Relaxed point defects in Ti5Sn2N3 (R-3m)

Each is one defect in a periodic cell, named by the atoms that it adds and removes. Nearby atoms may have rearranged, and its site needn't be the most stable one. Unless it was free, the lattice is the bulk crystal's, which may come from another functional.

Cl in place of one N atom (ClN26Sn18Ti45), relaxed in r2SCAN:
90
Lattice="-3.0861 3.5635 16.1221 -7.7153 -4.4544 16.1221 -1.5431 -0.8909 32.2441" pbc="T T T"
Ti -3.081 -1.779 6.952
Ti -1.538 0.893 6.952
N -1.54 -0.889 8.069
Sn -3.089 -1.784 11.485
Sn -1.538 0.892 11.488
Ti -4.628 -2.672 13.824
Ti -3.085 -0.013 13.77
N -6.171 -3.563 14.877
N -4.627 -0.888 14.876
N -1.544 -0.892 14.904
N -3.121 1.804 14.855
Ti -1.681 0.974 15.956
Ti -7.702 -4.447 16.133
Ti -3.073 -1.774 16.106
Ti -4.627 0.879 16.135
N -4.626 -2.671 17.321
N -3.089 0.022 17.323
Ti -3.091 1.787 18.429
Ti -6.131 -3.54 18.46
Ti -4.626 -0.933 18.46
Ti -1.806 -1.043 18.575
Sn -7.711 -4.452 20.759
Sn -6.13 -1.803 20.837
Sn -3.121 -1.802 20.839
Sn -4.627 0.89 20.76
Ti -6.177 -3.567 23.104
Ti -7.71 -0.889 23.073
Ti -4.624 -0.877 23.104
Ti -1.539 -0.889 23.073
Ti -3.082 1.785 23.074
N -7.718 -2.669 24.196
N -4.627 -2.671 24.199
N -6.175 0.006 24.197
N -3.078 0.007 24.197
Ti -7.717 -4.456 25.312
Ti -6.176 -1.779 25.312
Ti -3.08 -1.779 25.312
Ti -4.628 0.897 25.31
Sn -6.174 -3.565 27.609
Sn -7.714 -0.884 27.606
Sn -4.628 -0.888 27.601
Sn -1.538 -0.888 27.602
Sn -3.083 1.786 27.61
Ti -7.713 -4.453 29.931
Ti -9.244 -1.771 29.892
Ti -6.183 -1.772 29.893
Ti -3.085 -1.781 29.913
Ti -4.64 0.899 29.893
N -7.713 -2.667 31.028
N -4.59 -2.65 30.978
N -6.169 0 30.998
N -3.084 -0.041 30.977
Ti -6.026 -3.479 32.082
Ti -3.083 1.62 32.078
Ti -7.714 -0.901 32.231
Ti -4.638 -0.883 32.257
N -9.276 -1.785 33.446
N -6.148 -1.785 33.447
N -4.612 0.877 33.445
N -3.082 -1.78 33.451
Cl -7.715 -4.454 33.588
Ti -4.616 -2.665 34.554
Ti -6.207 0.023 34.583
Ti -3.083 -0.007 34.551
Ti -7.71 -2.366 34.698
Sn -9.256 -3.561 36.878
Sn -6.17 -3.562 36.879
Sn -4.629 -0.889 36.882
Sn -7.712 -0.844 36.959
Ti -7.711 -2.669 39.195
Ti -6.158 -0.003 39.226
N -7.711 -4.452 40.311
N -9.256 -1.786 40.318
N -6.168 -1.787 40.319
N -4.62 0.894 40.319
Ti -9.255 -3.562 41.425
Ti -6.172 -3.563 41.43
Ti -7.715 -0.896 41.435
Ti -4.623 -0.893 41.432
Sn -7.708 -2.675 43.728
Sn -6.169 0 43.724
Ti -9.242 -3.556 46.014
Ti -7.712 -0.906 46.015
N -9.252 -1.782 47.15
Ti -7.723 -2.667 48.353
N -9.27 -3.577 49.568
N -7.706 -0.869 49.569
Ti -8.99 -1.93 50.82
Sn -10.798 -2.672 53
Ti -10.798 -2.67 57.547
